Relaxed structures: Cmcm TaB(010) on P63/mmc Ru(0001)

3 cells of TaB(010) on 5 of Ru(0001), with [101] along [1-100]; the film is strained by +3.8% and −1.7% in the plane and −0.2% along its normal. The learned potential PET-MAD placed the film on the substrate, for up to three pairs of terminations. DFT then relaxed up to 6 Å on each side of the interface, with the rest of the substrate held and the rest of the film rigid, and the same atoms of each slab alone.

The interface (18 B, 30 Ru and 18 Ta atoms), relaxed in r2SCAN+rVV10:
66
Lattice="0 4.6751 0 -6.7479 -2.3375 0 0 0 38.4" pbc="T T F"
Ru -6.747 -0.78 7.324
Ru -4.048 -0.78 7.324
Ru -5.397 1.557 7.324
Ru -2.698 1.557 7.324
Ru -1.349 3.895 7.324
Ru -5.398 -1.558 9.377
Ru -4.049 0.779 9.377
Ru -1.349 0.779 9.377
Ru -2.699 3.117 9.377
Ru 0 3.117 9.377
Ru -4.049 -0.78 11.528
Ru -5.399 1.557 11.528
Ru -2.7 1.557 11.528
Ru -0.001 1.557 11.528
Ru -1.35 3.895 11.528
Ru -5.396 -1.565 13.659
Ru -4.062 0.774 13.66
Ru -1.356 0.771 13.655
Ru -2.701 3.104 13.669
Ru -0.01 3.104 13.67
Ru -6.736 -0.789 15.801
Ru -4.029 -0.79 15.767
Ru -5.426 1.552 15.768
Ru -2.719 1.551 15.8
Ru -1.352 3.877 15.757
Ru -5.35 -1.501 17.905
Ru -4.108 0.836 17.901
Ru -1.361 0.79 17.859
Ru -2.653 3.095 17.977
Ru -0.054 3.095 17.988
B -1.339 4.168 19.564
B -5.839 -0.371 19.658
B -3.591 1.959 19.657
Ta -3.598 -0.411 20.216
Ta -5.827 1.928 20.221
Ta -1.341 1.928 20.248
Ta -5.839 -0.405 22.057
Ta -1.341 -0.415 22.054
Ta -3.586 1.933 22.057
B -3.588 -0.405 22.762
B -5.84 1.934 22.76
B -1.339 1.922 22.763
B -4.709 0.761 23.861
B -0.216 0.757 23.859
B -2.465 3.099 23.858
Ta -4.715 -1.576 24.573
Ta -2.462 0.759 24.575
Ta -0.214 3.097 24.57
Ta -4.713 0.76 26.376
Ta -0.214 0.76 26.376
Ta -2.463 3.098 26.376
B -4.712 -1.577 27.075
B -2.463 0.76 27.075
B -0.214 3.098 27.075
B -5.836 -0.409 28.186
B -1.338 -0.409 28.186
B -3.587 1.929 28.186
Ta -3.586 -0.411 28.843
Ta -5.835 1.927 28.843
Ta -1.337 1.927 28.843
Ta -5.834 -0.41 30.747
Ta -1.335 -0.41 30.747
Ta -3.585 1.928 30.747
B -3.584 -0.409 31.116
B -5.834 1.929 31.116
B -1.335 1.929 31.116

The strained slab of Cmcm TaB(010) alone (18 B and 18 Ta atoms), relaxed in r2SCAN+rVV10:
36
Lattice="0 4.6751 0 -6.7479 -2.3375 0 0 0 25.6" pbc="T T F"
B -5.845 -0.407 7.078
B -1.346 -0.407 7.078
B -3.596 1.931 7.078
Ta -3.596 -0.407 7.509
Ta -5.845 1.931 7.509
Ta -1.346 1.931 7.509
Ta -5.845 -0.407 9.419
Ta -1.346 -0.407 9.419
Ta -3.596 1.931 9.419
B -3.596 -0.407 10.054
B -5.845 1.931 10.054
B -1.346 1.931 10.054
B -4.721 0.762 11.201
B -0.222 0.762 11.201
B -2.471 3.1 11.201
Ta -4.721 -1.575 11.902
Ta -2.471 0.762 11.902
Ta -0.222 3.1 11.902
Ta -4.721 0.762 13.705
Ta -0.222 0.762 13.705
Ta -2.471 3.1 13.705
B -4.72 -1.575 14.405
B -2.471 0.762 14.405
B -0.222 3.1 14.405
B -5.844 -0.407 15.516
B -1.346 -0.407 15.516
B -3.595 1.931 15.516
Ta -3.594 -0.409 16.173
Ta -5.843 1.929 16.173
Ta -1.345 1.929 16.173
Ta -5.842 -0.408 18.077
Ta -1.343 -0.408 18.077
Ta -3.593 1.93 18.077
B -3.592 -0.407 18.446
B -5.842 1.931 18.446
B -1.343 1.931 18.446

The interface (18 B, 30 Ru and 18 Ta atoms), relaxed in r2SCAN+rVV10:
66
Lattice="0 4.6751 0 -6.7479 -2.3375 0 0 0 38.4" pbc="T T F"
Ru -6.747 -0.78 7.269
Ru -4.048 -0.78 7.269
Ru -5.397 1.557 7.269
Ru -2.698 1.557 7.269
Ru -1.349 3.895 7.269
Ru -5.398 -1.558 9.322
Ru -4.049 0.779 9.322
Ru -1.349 0.779 9.322
Ru -2.699 3.117 9.322
Ru 0 3.117 9.322
Ru -4.049 -0.78 11.473
Ru -5.399 1.557 11.473
Ru -2.7 1.557 11.473
Ru -0.001 1.557 11.473
Ru -1.35 3.895 11.473
Ru -5.383 -1.575 13.63
Ru -6.724 0.781 13.594
Ru -4.069 0.765 13.628
Ru -1.351 0.803 13.61
Ru -2.73 3.116 13.599
Ru -1.351 3.885 15.606
Ru -6.677 -0.773 15.711
Ru -2.768 1.562 15.712
Ru -4.07 -0.764 15.799
Ru -5.373 1.576 15.805
Ru -1.347 0.755 17.59
Ru -2.63 3.103 17.758
Ru -0.068 3.1 17.751
Ru -5.603 -1.532 18.333
Ru -3.853 0.801 18.308
Ta -5.827 0.875 20.094
Ta -1.347 0.916 20.055
Ta -3.609 3.212 20.097
B -5.844 -1.466 20.838
B -3.591 0.874 20.84
B -1.344 3.227 20.911
B -2.462 -0.289 21.87
B -4.718 2.045 21.881
B -0.22 2.057 21.883
Ta -4.715 -0.29 22.613
Ta -2.466 2.05 22.617
Ta -0.22 4.391 22.614
Ta -2.468 -0.285 24.439
Ta -4.715 2.051 24.434
Ta -0.217 2.052 24.438
B -4.716 -0.287 25.156
B -2.466 2.051 25.156
B -0.217 4.388 25.156
B -5.841 0.883 26.22
B -1.342 0.883 26.22
B -3.591 3.22 26.22
Ta -5.841 -1.455 26.935
Ta -3.591 0.883 26.935
Ta -1.342 3.22 26.935
Ta -5.84 0.881 28.734
Ta -1.342 0.881 28.734
Ta -3.591 3.218 28.734
B -5.842 -1.455 29.474
B -3.592 0.882 29.474
B -1.343 3.22 29.474
B -2.468 -0.288 30.485
B -4.717 2.049 30.485
B -0.218 2.049 30.485
Ta -4.716 -0.287 31.201
Ta -2.467 2.051 31.201
Ta -0.217 4.388 31.201

The strained slab of Cmcm TaB(010) alone (18 B and 18 Ta atoms), relaxed in r2SCAN+rVV10:
36
Lattice="0 4.6751 0 -6.7479 -2.3375 0 0 0 25.6" pbc="T T F"
Ta -5.833 0.881 7.246
Ta -1.335 0.881 7.246
Ta -3.583 3.218 7.246
B -5.833 -1.457 7.967
B -3.584 0.88 7.968
B -1.334 3.218 7.968
B -2.459 -0.288 8.974
B -4.708 2.049 8.974
B -0.21 2.049 8.973
Ta -4.708 -0.288 9.721
Ta -2.459 2.049 9.722
Ta -0.21 4.387 9.721
Ta -2.459 -0.288 11.559
Ta -4.708 2.049 11.559
Ta -0.21 2.049 11.559
B -4.708 -0.289 12.271
B -2.459 2.049 12.271
B -0.21 4.386 12.271
B -5.833 0.881 13.334
B -1.335 0.881 13.334
B -3.584 3.219 13.334
Ta -5.833 -1.456 14.05
Ta -3.584 0.881 14.05
Ta -1.335 3.219 14.05
Ta -5.833 0.879 15.848
Ta -1.334 0.879 15.848
Ta -3.583 3.217 15.848
B -5.834 -1.457 16.588
B -3.585 0.881 16.588
B -1.335 3.218 16.588
B -2.46 -0.29 17.599
B -4.71 2.047 17.599
B -0.211 2.047 17.599
Ta -4.708 -0.288 18.315
Ta -2.459 2.049 18.315
Ta -0.21 4.387 18.315
